Relaxed point defects in NdLiS2 (P21/c)

Each is one defect in a periodic cell, named by the atoms that it adds and removes. Nearby atoms may have rearranged, and its site needn't be the most stable one. Unless it was free, the lattice is the bulk crystal's, which may come from another functional.

One S vacancy (Li16Nd16S31), relaxed in r2SCAN+rVV10:
63
Lattice="5.5527 -7.2484 6.4219 5.5527 7.2484 6.4219 -8.1211 21.7452 6.881" pbc="T T T"
Nd 0.95 0.436 2.012
Li -3.301 9.818 4.139
S 2.025 0.886 4.714
S 2.845 4.548 4.982
Nd 0.333 3.133 5.375
Li 1.418 6.19 5.901
S 5.038 1.727 6.345
S 5.029 -5.551 6.357
S -1.803 8.963 6.577
S -0.767 12.789 6.708
Li 2.842 8.313 7.142
Li 2.897 1.057 7.247
Li -3.957 15.546 7.446
Nd 3.946 4.08 7.713
Nd 3.948 11.308 7.766
Nd -2.867 18.572 7.94
S 1.359 9.953 8.039
S 1.371 2.719 8.066
S -5.46 17.225 8.256
Nd 6.515 0.5 8.419
S 2.256 6.349 8.357
S 2.285 13.567 8.361
Nd -0.343 7.691 8.647
S -4.572 20.833 8.598
Nd -0.314 14.944 8.678
Li 7.476 -2.557 8.91
Li 7.615 4.68 9.011
Li 0.755 11.921 9.203
Li 0.798 4.682 9.279
S 4.398 1.92 9.672
S 4.438 9.224 9.695
S 5.414 5.329 9.793
S -2.441 16.415 9.912
S -1.418 12.581 10.029
S -1.411 19.832 10.035
Li 2.237 9.826 10.532
Li -4.635 24.316 10.708
Li -4.608 17.06 10.76
Nd 3.33 14.043 11.024
S 7.533 0.896 11.12
Nd 3.324 6.811 11.055
Nd -3.516 21.288 11.313
S 0.725 8.158 11.352
S 0.725 15.41 11.36
S 8.464 4.53 11.463
S 1.61 11.791 11.683
S 1.612 19.044 11.699
Nd 5.859 3.182 11.761
Nd -0.971 10.429 11.976
Nd -0.981 17.664 12.001
Li 6.982 6.187 12.347
Li 0.121 13.446 12.542
Li 0.112 20.697 12.558
S 3.756 8.941 13.02
S 4.796 12.772 13.022
S -2.069 27.284 13.347
S -2.056 20.027 13.478
Li 1.585 15.545 13.83
Nd 2.671 18.567 14.382
S 0.074 17.203 14.685
S 0.96 20.828 15.017
S 3.111 16.406 16.333
Nd 2.025 21.297 17.694
